Relaxed structures from a DFT study of these cases:
- an N dangling bond (backed by two Si) with Se in place of the N near the interface of SiO2 on Si3N4
- an N dangling bond (backed by two Si) near the interface of SiO2 on Si3N4

They can include metastable forms and reference structures, such as a clean host or a free molecule. Learned potentials proposed many of the starting structures, and made any amorphous part.

A periodic cell (H10N80O75SeSi97, charge +2), relaxed in r2SCAN:
263
Lattice="11.3 0 0 0 11.3 0 0.0291 0.0511 25.4063" pbc="T T T"
O 6.338 10.18 0.14
Si 6.89 8.646 0.217
N 1.832 6.499 0.333
Si 3.22 9.763 0.285
O 10.535 10.6 0.294
O 9.021 5.88 0.373
N 10.742 7.882 0.391
Si 9.653 2.24 0.638
O 4.983 5.968 0.791
N 4.204 8.405 0.795
N 1.689 9.289 0.872
O 11.066 2.97 0.954
Si 1.156 2.048 1.068
Si 6.114 4.853 1.051
N 3.788 11.175 1.09
N 8.27 3.038 1.234
Si 3.479 3.858 1.318
Si 5.511 10.909 1.279
Si 10.037 6.647 1.369
N 6.279 1.044 1.65
O 2.564 2.565 1.687
N 5.103 3.542 1.727
N 9.3 0.85 1.828
N 6.64 7.987 1.811
Si 10.672 11.108 1.848
Si 1.559 6.164 1.948
Si 7.814 1.538 2.032
N 11.234 5.545 1.982
N 0.669 0.917 2.239
N 2.736 4.987 2.344
N 7.128 5.31 2.398
Si 5.04 8.423 2.355
Si 1.327 9.199 2.566
Si 5.476 2.166 2.681
Si 8.103 3.954 2.653
N 5.215 10.064 2.803
Si 7.423 6.971 2.932
N 9.182 7.162 2.862
H 10.287 9.053 2.884
N 11.001 9.776 2.852
Si 3.765 11.02 2.881
N 1.5 7.558 3.079
N 7.143 2.566 3.417
Si 11.011 4.662 3.426
H 3.636 6.887 3.454
N 2.389 10.203 3.512
N 4.321 1.284 3.643
N 9.491 3.905 3.643
N 4.415 7.486 3.674
H 9.694 1.463 3.831
Si 0.688 1.73 3.85
N 0.884 3.458 3.752
Si 2.399 4.265 3.855
N 10.434 1.353 4.507
Si 9.712 6.815 4.498
N 11.179 6.013 4.644
N 6.828 7.435 4.562
N 2.445 5.686 4.744
Si 1.369 6.935 4.728
N 1.944 1.156 4.917
N 3.439 3.532 5.006
Si 3.508 1.871 5.11
N 8.492 5.686 5.058
Si 5.252 7.224 5.147
Si 1.894 10.719 5.098
Se 6.967 2.844 5.347
Si 8.937 4.128 5.285
N 0.332 10.403 5.684
Si 10.298 0.303 5.798
N 9.3 7.861 5.81
Si 7.813 6.941 5.895
Si 3.32 4.997 5.977
N 4.894 5.658 6.03
H 10.762 4.763 6.234
N 1.855 7.71 6.222
N 3.084 10.14 6.231
N 8.908 10.715 6.301
H 5.57 10.679 6.444
N 10.032 4.112 6.552
N 5.072 8.267 6.565
N 4.182 1.524 6.685
Si 3.358 8.515 6.807
Si 9.325 9.11 6.906
Si 4.284 11.11 6.984
N 10.752 0.851 7.326
N 2.287 5.174 7.381
Si 5.827 5.316 7.435
N 7.05 6.565 7.377
Si 0.382 10.634 7.393
N 6.122 3.528 7.673
N 7.709 9.142 7.749
Si 1.818 6.798 7.752
Si 7.988 10.858 7.795
Si 7.362 2.376 7.927
Si 6.336 8.129 7.875
N 6.759 0.79 8.022
N 10.769 9.293 7.961
N 1.657 0.212 8.147
Si 4.608 2.505 8.094
N 0.563 3.169 8.206
Si 10.227 3.759 8.186
N 3.172 7.676 8.332
Si 0.56 1.499 8.406
N 8.921 2.628 8.479
Si 1.932 4.07 8.629
N 4.196 10.813 8.713
N 3.231 3.073 8.886
N 4.941 5.522 8.856
N 0.567 6.946 8.943
N 8.893 11.114 9.223
Si 5.605 0.311 9.316
Si 0.227 8.6 9.322
N 10.188 4.833 9.511
Si 4.296 6.998 9.457
N 5.627 8.122 9.481
Si 2.579 10.948 9.463
Si 9.461 1.385 9.622
H 5.319 4.987 9.632
N 5.081 1.851 9.703
H 9.283 5.002 9.932
N 1.677 9.537 9.877
N 11.133 1.275 9.974
N 1.667 4.8 10.165
Si 0.21 5.72 10.193
N 6.46 10.617 10.338
Si 3.549 2.295 10.449
N 2.421 0.978 10.686
Si 8.047 11.154 10.718
N 10.881 8.682 10.9
Si 5.865 9.1 10.888
N 8.457 1.563 10.979
N 3.839 6.47 11.031
H 8.772 7.052 11.02
Si 0.655 0.854 11.414
Si 2.893 5.006 11.362
Si 1.156 9.198 11.486
N 3.657 3.473 11.717
N 11.126 6.232 11.819
Si 9.941 7.535 11.773
N 4.452 9.155 11.92
O 7.051 8.721 11.954
Si 3.744 7.616 12.331
N 0.946 10.666 12.289
N 8.698 10.753 12.263
N 2.01 7.982 12.39
Si 9.078 1.17 12.522
N 10.782 1.594 12.607
O 2.189 5.39 12.779
O 5.606 4.729 12.926
Si 1.111 6.592 12.937
Si 7.431 9.923 13.04
N 6.081 11.049 13.042
Si 4.528 3.535 13.274
N 9.594 8.151 13.327
Si 4.6 10.234 13.336
H 10.189 8.946 13.545
O 3.253 11.123 13.525
O 5.393 2.223 13.582
O 8.024 1.64 13.682
N 4.642 7.034 13.751
Si 1.696 10.735 13.826
Si 6.005 5.948 13.923
O 7.449 6.741 13.899
Si 6.492 1.133 13.977
Si 0.119 1.888 14.155
O 1.219 3.059 14.177
O 0.799 6.865 14.511
Si 8.405 7.924 14.544
O 0.895 0.547 14.638
O 3.605 3.75 14.625
O 1.518 9.396 14.672
N 7.559 9.426 14.678
N 4.833 9.53 14.908
O 10.262 2.207 15.21
O 6.184 5.143 15.327
Si 4.502 7.899 15.252
Si 2.251 3.281 15.429
O 6.374 0.515 15.485
Si 1.512 7.992 15.465
Si 6.268 10.173 15.661
O 3.032 7.587 15.825
O 9.128 7.75 15.97
O 2.43 1.858 16.24
O 5.632 7.39 16.322
O 1.52 4.349 16.455
Si 6.325 5.957 16.72
Si 10.239 1.99 16.812
O 10.499 5.77 16.832
O 0.804 8.222 16.885
O 8.741 1.543 17.142
Si 9.302 6.771 17.245
O 0.082 0.949 17.255
O 7.82 6.089 17.333
O 6.135 9.941 17.264
Si 1.688 0.886 17.372
Si 0.212 4.653 17.416
O 1.973 10.563 17.465
O 10.588 3.349 17.581
O 5.451 5.136 17.758
Si 1.217 9.248 18.091
O 4.667 2.788 18.369
Si 7.961 1.788 18.527
O 7.264 3.25 18.564
Si 5.821 10.766 18.634
O 6.829 0.695 18.704
O 2.248 1.567 18.735
Si 5.788 3.903 18.732
O 9.67 7.497 18.662
O 11.092 9.707 18.719
O 4.365 0.155 18.772
O 0.611 5.111 18.902
Si 3.815 1.639 19.134
O 2.096 8.397 19.186
Si 9.982 8.845 19.528
O 9.046 1.512 19.687
O 8.566 9.582 19.761
O 6.03 9.838 19.952
O 5.734 4.598 20.187
O 3.85 6.563 20.21
Si 0.748 4.983 20.503
Si 2.519 7.474 20.469
O 3.921 2.109 20.678
O 1.834 3.808 20.746
Si 7.381 9.85 20.847
O 1.331 6.447 20.945
O 10.621 8.75 21.035
Si 4.844 5.604 21.082
Si 8.972 1 21.216
O 10.659 4.561 21.297
Si 3.14 3.243 21.514
O 7.679 11.329 21.492
O 10.256 0.085 21.577
O 2.906 8.472 21.705
O 8.961 2.411 22.024
O 3.989 4.55 21.984
O 5.811 6.519 21.984
O 7.295 8.717 22.009
Si 10.852 9.978 22.093
O 1.128 10.287 22.349
Si 10.043 3.551 22.441
O 2.672 2.462 22.832
Si 6.827 7.409 22.852
Si 2.205 9.234 22.929
O 11.277 2.677 23.004
O 8.116 6.507 23.284
O 10.134 9.485 23.462
Si 1.403 2.937 23.669
O 9.33 4.308 23.706
O 1.445 4.62 23.765
O 1.299 8.17 23.771
O 3.688 6.563 23.982
O 3.227 9.861 24.048
Si 8.347 5.371 24.417
N 6.126 7.806 24.379
Si 2.554 5.516 24.552
H 9.575 1.766 24.692
O 1.489 1.894 24.921
O 6.924 4.789 25.015
Si 9.978 9.281 25.04
Si 4.707 7.202 25.102
O 3.381 4.26 25.179
Si 1.101 8.01 25.354
O 8.467 8.903 25.361

A periodic cell (H10N80O75SeSi97, charge +2), relaxed in r2SCAN:
263
Lattice="11.3 0 0 0 11.3 0 0.0291 0.0511 25.4063" pbc="T T T"
Si 6.903 8.67 0.237
O 6.376 10.216 0.183
N 1.876 6.524 0.328
Si 3.239 9.779 0.295
O 10.52 10.622 0.3
O 9.04 5.888 0.381
N 10.759 7.895 0.402
Si 9.646 2.274 0.667
O 5.011 5.981 0.795
N 4.225 8.422 0.807
N 1.704 9.305 0.875
Si 1.169 2.058 1.049
O 11.074 2.981 0.956
Si 6.135 4.858 1.056
N 3.812 11.188 1.108
N 8.255 3.069 1.281
Si 3.507 3.862 1.308
Si 5.532 10.928 1.322
Si 10.06 6.651 1.377
N 6.291 1.058 1.744
O 2.585 2.572 1.658
N 5.127 3.545 1.746
N 6.658 8.014 1.835
N 9.306 0.883 1.86
N 11.283 5.558 1.948
Si 1.603 6.183 1.941
Si 10.681 11.123 1.852
Si 7.82 1.577 2.069
N 0.701 0.914 2.209
N 2.771 4.994 2.337
N 7.135 5.334 2.399
Si 5.051 8.435 2.374
Si 1.337 9.205 2.568
Si 8.121 4.007 2.7
Si 5.471 2.192 2.754
N 11.01 9.785 2.848
N 5.222 10.072 2.833
Si 7.428 6.98 2.944
N 9.19 7.121 2.893
H 10.296 9.066 2.916
Si 3.771 11.027 2.899
N 1.522 7.564 3.08
Si 11.079 4.655 3.371
N 7.13 2.638 3.513
H 3.666 6.88 3.464
N 2.397 10.205 3.515
N 9.575 3.906 3.581
N 4.32 1.286 3.673
N 0.935 3.44 3.721
N 4.438 7.488 3.687
H 9.792 1.414 3.79
Si 0.753 1.708 3.828
Si 2.44 4.26 3.846
N 10.524 1.283 4.468
Si 9.701 6.723 4.522
N 11.199 5.982 4.615
N 6.858 7.358 4.594
N 2.457 5.678 4.738
Si 1.376 6.925 4.723
N 1.966 1.138 4.931
N 3.46 3.523 5.014
Si 3.518 1.863 5.146
N 8.472 5.522 5.103
Si 1.909 10.7 5.109
Si 5.265 7.199 5.163
Se 7.755 2.161 5.291
Si 9.134 4.02 5.262
N 0.352 10.354 5.684
Si 10.325 0.248 5.77
Si 7.811 6.808 5.932
N 9.295 7.732 5.862
Si 3.314 4.988 5.985
N 4.889 5.642 6.032
H 11.026 4.624 6.224
N 1.851 7.69 6.221
N 3.094 10.115 6.231
N 8.93 10.645 6.276
H 5.564 10.661 6.441
N 10.235 4.046 6.509
N 5.075 8.243 6.573
N 4.174 1.506 6.711
Si 3.359 8.494 6.81
Si 9.313 9.041 6.908
Si 4.281 11.093 6.993
N 10.75 0.82 7.304
N 2.262 5.153 7.378
N 7.029 6.509 7.412
Si 0.373 10.592 7.393
Si 5.784 5.272 7.46
N 6.026 3.522 7.698
N 7.702 9.108 7.74
Si 7.291 2.405 7.823
Si 1.805 6.783 7.754
Si 7.978 10.828 7.765
Si 6.332 8.093 7.881
N 6.754 0.784 7.995
N 10.759 9.254 7.958
N 1.65 0.171 8.142
Si 4.598 2.506 8.12
N 0.578 3.125 8.248
Si 10.252 3.731 8.164
N 3.154 7.669 8.335
Si 0.558 1.458 8.401
N 8.884 2.626 8.372
Si 1.929 4.054 8.645
N 4.19 10.787 8.716
N 3.224 3.066 8.909
N 4.886 5.523 8.865
N 0.554 6.926 8.947
N 8.882 11.096 9.186
Si 5.601 0.3 9.303
Si 0.219 8.578 9.326
N 10.178 4.802 9.491
Si 4.275 6.998 9.468
N 5.617 8.107 9.485
Si 2.572 10.926 9.465
Si 9.432 1.376 9.553
H 5.242 4.963 9.633
N 5.06 1.82 9.722
H 9.257 5.029 9.847
N 11.098 1.236 9.949
N 1.666 9.518 9.883
N 1.653 4.792 10.175
Si 0.193 5.7 10.194
N 6.462 10.601 10.315
Si 3.534 2.277 10.461
N 2.392 0.966 10.679
Si 8.043 11.15 10.684
N 8.445 1.567 10.922
N 10.864 8.671 10.899
Si 5.858 9.094 10.883
N 3.817 6.472 11.043
H 8.756 7.038 11.019
Si 0.626 0.846 11.395
Si 2.877 5.003 11.37
Si 1.135 9.193 11.489
N 3.641 3.469 11.723
N 11.11 6.221 11.819
Si 9.925 7.524 11.771
N 4.444 9.156 11.915
O 7.045 8.726 11.952
N 8.687 10.77 12.236
Si 3.728 7.621 12.336
N 0.914 10.664 12.284
N 1.993 7.985 12.399
Si 9.062 1.192 12.476
N 10.767 1.611 12.582
O 2.172 5.389 12.787
O 5.591 4.739 12.932
Si 1.095 6.591 12.941
Si 7.425 9.939 13.024
N 6.07 11.06 13.024
Si 4.513 3.543 13.274
N 9.583 8.154 13.319
Si 4.591 10.242 13.325
H 10.178 8.952 13.528
O 3.236 11.12 13.509
O 8.007 1.667 13.633
O 5.374 2.23 13.582
N 4.629 7.046 13.756
Si 1.677 10.743 13.813
Si 5.99 5.959 13.927
O 7.435 6.754 13.904
Si 6.485 1.147 13.954
Si 0.1 1.902 14.134
O 1.193 3.081 14.174
O 0.786 6.873 14.516
Si 8.394 7.939 14.539
O 0.886 0.568 14.617
O 3.588 3.762 14.622
O 1.49 9.412 14.672
N 7.557 9.446 14.663
N 4.831 9.549 14.903
O 10.24 2.203 15.193
O 6.17 5.16 15.335
Si 4.494 7.919 15.252
Si 2.233 3.297 15.421
O 6.384 0.533 15.465
Si 1.498 8.007 15.463
Si 6.27 10.194 15.649
O 3.022 7.614 15.822
O 9.118 7.774 15.967
O 2.418 1.874 16.23
O 5.622 7.412 16.326
O 1.511 4.369 16.448
Si 6.317 5.981 16.723
Si 10.231 2.002 16.797
O 10.491 5.795 16.831
O 0.799 8.237 16.889
O 8.737 1.555 17.143
O 0.077 0.968 17.248
Si 9.296 6.797 17.243
O 7.814 6.115 17.334
O 6.143 9.969 17.255
Si 1.684 0.904 17.365
Si 0.201 4.672 17.406
O 1.971 10.582 17.46
O 10.575 3.368 17.557
O 5.45 5.162 17.77
Si 1.22 9.266 18.089
O 4.674 2.809 18.365
Si 7.963 1.807 18.53
O 7.27 3.272 18.568
Si 5.825 10.787 18.628
O 6.829 0.718 18.713
O 2.251 1.587 18.726
Si 5.793 3.924 18.736
O 9.667 7.522 18.661
O 11.099 9.727 18.725
O 4.367 0.174 18.764
O 0.603 5.122 18.894
Si 3.818 1.659 19.123
O 2.106 8.421 19.184
Si 9.985 8.866 19.53
O 9.052 1.53 19.689
O 8.572 9.607 19.765
O 6.034 9.857 19.946
O 5.742 4.617 20.193
O 3.864 6.591 20.217
Si 0.751 5.005 20.494
Si 2.528 7.497 20.467
O 3.925 2.131 20.668
O 1.839 3.832 20.74
Si 7.383 9.873 20.846
O 1.339 6.468 20.932
O 10.623 8.77 21.039
Si 4.855 5.628 21.087
Si 8.975 1.019 21.218
O 10.663 4.586 21.292
O 7.679 0.052 21.493
Si 3.147 3.267 21.504
O 10.255 0.102 21.589
O 2.91 8.495 21.707
O 8.966 2.433 22.024
O 3.992 4.573 21.982
O 5.824 6.537 21.997
O 7.297 8.741 22.011
Si 10.856 9.995 22.1
Si 10.047 3.575 22.435
O 1.132 10.307 22.359
O 2.68 2.482 22.821
Si 6.837 7.437 22.861
Si 2.213 9.254 22.935
O 11.283 2.705 22.997
O 8.127 6.537 23.297
O 10.144 9.495 23.471
Si 1.412 2.96 23.657
O 9.34 4.332 23.702
O 1.468 4.639 23.772
O 1.307 8.187 23.773
O 3.72 6.581 23.979
O 3.238 9.876 24.057
Si 8.361 5.393 24.421
N 6.141 7.84 24.391
Si 2.587 5.532 24.548
H 9.535 1.81 24.72
O 1.492 1.911 24.903
O 6.944 4.798 25.019
Si 9.989 9.29 25.048
Si 4.727 7.22 25.112
O 3.422 4.276 25.171
Si 1.119 8.025 25.357
O 8.482 8.903 25.375

A periodic cell (H10N80O75SeSi97, charge +3, net moment 1 μB), relaxed in r2SCAN:
263
Lattice="11.3 0 0 0 11.3 0 0.0291 0.0511 25.4063" pbc="T T T"
O 6.339 10.181 0.137
Si 6.892 8.648 0.208
N 1.834 6.501 0.327
Si 3.218 9.766 0.276
O 10.539 10.602 0.293
O 9.015 5.878 0.378
N 10.743 7.885 0.389
Si 9.654 2.241 0.632
O 4.981 5.974 0.793
N 4.204 8.407 0.788
N 1.689 9.29 0.87
O 11.062 2.973 0.963
Si 6.108 4.854 1.045
Si 1.154 2.051 1.067
N 3.788 11.176 1.089
N 8.266 3.034 1.229
Si 3.477 3.86 1.315
Si 5.511 10.908 1.274
Si 10.039 6.649 1.359
N 6.277 1.041 1.652
O 2.559 2.572 1.694
N 5.1 3.543 1.728
N 9.302 0.85 1.832
N 6.64 7.992 1.808
Si 10.674 11.109 1.844
Si 1.56 6.166 1.94
Si 7.814 1.534 2.027
N 11.235 5.55 1.98
N 0.668 0.92 2.242
N 2.738 4.993 2.346
Si 5.037 8.423 2.342
N 7.123 5.309 2.4
Si 8.101 3.954 2.641
Si 1.326 9.2 2.559
Si 5.473 2.166 2.674
N 5.21 10.06 2.802
Si 7.425 6.97 2.914
N 9.179 7.159 2.862
H 10.288 9.054 2.873
N 11.001 9.778 2.854
Si 3.763 11.02 2.874
N 1.504 7.56 3.078
N 7.141 2.567 3.415
Si 11.009 4.666 3.418
H 3.633 6.88 3.43
N 2.388 10.204 3.51
N 4.319 1.284 3.641
N 9.486 3.919 3.637
N 4.417 7.47 3.66
H 9.701 1.422 3.805
Si 0.684 1.736 3.846
N 0.88 3.464 3.757
Si 2.397 4.268 3.85
N 10.426 1.364 4.506
Si 9.712 6.822 4.493
N 11.176 6.018 4.645
N 6.826 7.416 4.57
N 2.443 5.689 4.749
Si 1.365 6.936 4.717
N 1.94 1.162 4.919
N 3.436 3.532 5.009
Si 3.509 1.868 5.104
N 8.498 5.69 5.081
Si 5.243 7.184 5.125
Si 1.887 10.727 5.086
Se 6.968 2.849 5.332
Si 8.939 4.121 5.276
N 0.331 10.402 5.684
Si 10.298 0.309 5.793
N 9.297 7.869 5.808
Si 7.818 6.947 5.908
Si 3.311 4.988 5.977
N 4.893 5.652 6.034
H 10.764 4.764 6.224
N 1.848 7.71 6.223
N 3.084 10.147 6.225
N 8.91 10.72 6.303
N 10.035 4.114 6.546
H 5.565 10.636 6.463
N 5.048 8.225 6.572
N 4.191 1.519 6.682
Si 3.328 8.532 6.793
Si 9.331 9.118 6.903
Si 4.283 11.112 6.989
N 10.756 0.854 7.322
N 2.295 5.179 7.388
Si 5.832 5.307 7.443
N 7.047 6.566 7.387
Si 0.382 10.638 7.389
N 6.12 3.53 7.679
Si 1.809 6.794 7.746
N 7.709 9.146 7.747
Si 7.992 10.864 7.796
Si 7.364 2.378 7.918
Si 6.358 8.121 7.905
N 6.76 0.791 8.018
N 10.772 9.296 7.962
Si 4.61 2.504 8.093
N 1.657 0.208 8.152
N 0.564 3.174 8.202
Si 10.226 3.763 8.182
N 3.172 7.689 8.332
Si 0.562 1.503 8.404
N 8.921 2.63 8.475
Si 1.934 4.07 8.634
N 4.199 10.812 8.715
N 3.234 3.075 8.885
N 4.934 5.53 8.852
N 0.571 6.945 8.94
N 8.895 11.117 9.225
Si 5.609 0.312 9.317
Si 0.23 8.599 9.318
N 10.185 4.839 9.507
Si 4.302 6.999 9.47
N 5.629 8.124 9.49
Si 2.586 10.955 9.465
Si 9.462 1.39 9.624
H 5.287 4.977 9.628
N 5.082 1.851 9.702
H 9.285 4.984 9.945
N 1.699 9.521 9.87
N 11.136 1.28 9.972
N 1.667 4.801 10.169
Si 0.208 5.718 10.195
N 6.464 10.618 10.338
Si 3.553 2.298 10.452
N 2.425 0.98 10.686
Si 8.05 11.158 10.723
N 10.897 8.683 10.902
Si 5.869 9.107 10.898
N 8.461 1.566 10.98
N 3.836 6.471 11.035
H 8.774 7.071 11.016
Si 0.654 0.862 11.418
Si 2.891 5.002 11.369
Si 1.173 9.194 11.489
N 3.658 3.474 11.718
N 11.127 6.243 11.817
Si 9.939 7.544 11.779
N 4.452 9.155 11.92
O 7.056 8.722 11.957
Si 3.749 7.616 12.338
N 0.96 10.667 12.28
N 8.7 10.755 12.266
N 2.016 7.979 12.393
Si 9.081 1.175 12.527
N 10.786 1.595 12.606
O 2.187 5.39 12.783
O 5.603 4.73 12.927
Si 1.111 6.592 12.944
Si 7.436 9.923 13.045
N 6.084 11.048 13.042
Si 4.527 3.534 13.283
N 9.594 8.16 13.331
Si 4.603 10.236 13.334
O 3.256 11.117 13.537
O 5.392 2.22 13.577
H 10.208 8.934 13.571
O 8.023 1.642 13.682
N 4.652 7.037 13.752
Si 1.694 10.735 13.831
Si 6.016 5.941 13.927
O 7.454 6.743 13.891
Si 6.493 1.135 13.979
Si 0.119 1.893 14.16
O 1.224 3.059 14.177
O 0.793 6.868 14.512
O 0.889 0.545 14.634
O 3.605 3.75 14.628
Si 8.408 7.917 14.553
O 1.51 9.39 14.663
N 7.55 9.419 14.682
N 4.846 9.521 14.904
O 10.258 2.207 15.207
O 6.196 5.141 15.329
Si 4.503 7.887 15.263
Si 2.251 3.278 15.437
O 6.373 0.513 15.484
Si 1.504 7.994 15.472
Si 6.274 10.176 15.678
O 3.029 7.59 15.818
O 9.131 7.748 15.973
O 2.428 1.852 16.238
O 5.636 7.383 16.323
O 1.521 4.349 16.457
Si 6.331 5.95 16.729
Si 10.235 1.99 16.813
O 10.504 5.771 16.832
O 0.801 8.225 16.888
O 8.736 1.542 17.139
O 0.079 0.947 17.248
O 7.824 6.088 17.336
Si 9.309 6.768 17.254
O 6.123 9.938 17.271
Si 1.685 0.885 17.376
Si 0.212 4.651 17.422
O 1.972 10.562 17.461
O 10.586 3.349 17.578
O 5.447 5.13 17.756
Si 1.216 9.251 18.098
O 4.661 2.784 18.367
Si 7.957 1.787 18.526
O 7.259 3.248 18.559
Si 5.813 10.767 18.647
O 6.825 0.692 18.699
O 2.242 1.568 18.737
Si 5.782 3.897 18.734
O 9.674 7.498 18.665
O 11.09 9.711 18.72
O 4.357 0.153 18.777
O 0.61 5.109 18.906
Si 3.809 1.639 19.138
O 2.096 8.396 19.185
Si 9.981 8.848 19.531
O 9.043 1.513 19.685
O 8.563 9.581 19.759
O 6.027 9.837 19.959
O 5.729 4.594 20.186
O 3.851 6.563 20.21
Si 0.748 4.984 20.509
Si 2.52 7.473 20.469
O 3.92 2.11 20.68
O 1.832 3.808 20.754
Si 7.382 9.851 20.85
O 1.332 6.448 20.947
O 10.621 8.754 21.036
Si 4.843 5.603 21.082
Si 8.969 1.003 21.215
O 10.658 4.565 21.302
Si 3.14 3.244 21.518
O 7.678 11.331 21.492
O 10.255 0.09 21.575
O 2.909 8.475 21.702
O 8.957 2.414 22.023
O 3.988 4.552 21.988
O 5.813 6.517 21.984
O 7.3 8.717 22.011
Si 10.852 9.985 22.09
O 1.128 10.294 22.347
Si 10.041 3.55 22.441
O 2.674 2.461 22.837
Si 6.831 7.407 22.846
Si 2.205 9.24 22.921
O 11.273 2.674 23.006
O 8.119 6.506 23.285
O 10.134 9.49 23.46
Si 1.4 2.935 23.665
O 9.332 4.302 23.714
O 1.442 4.618 23.766
O 1.3 8.175 23.766
O 3.689 6.563 23.977
O 3.227 9.866 24.044
Si 8.346 5.369 24.414
N 6.129 7.805 24.377
Si 2.554 5.515 24.543
H 9.579 1.759 24.69
O 1.486 1.896 24.924
O 6.923 4.789 25.016
Si 9.979 9.285 25.034
Si 4.707 7.203 25.094
O 3.383 4.263 25.179
Si 1.102 8.012 25.346
O 8.471 8.907 25.37
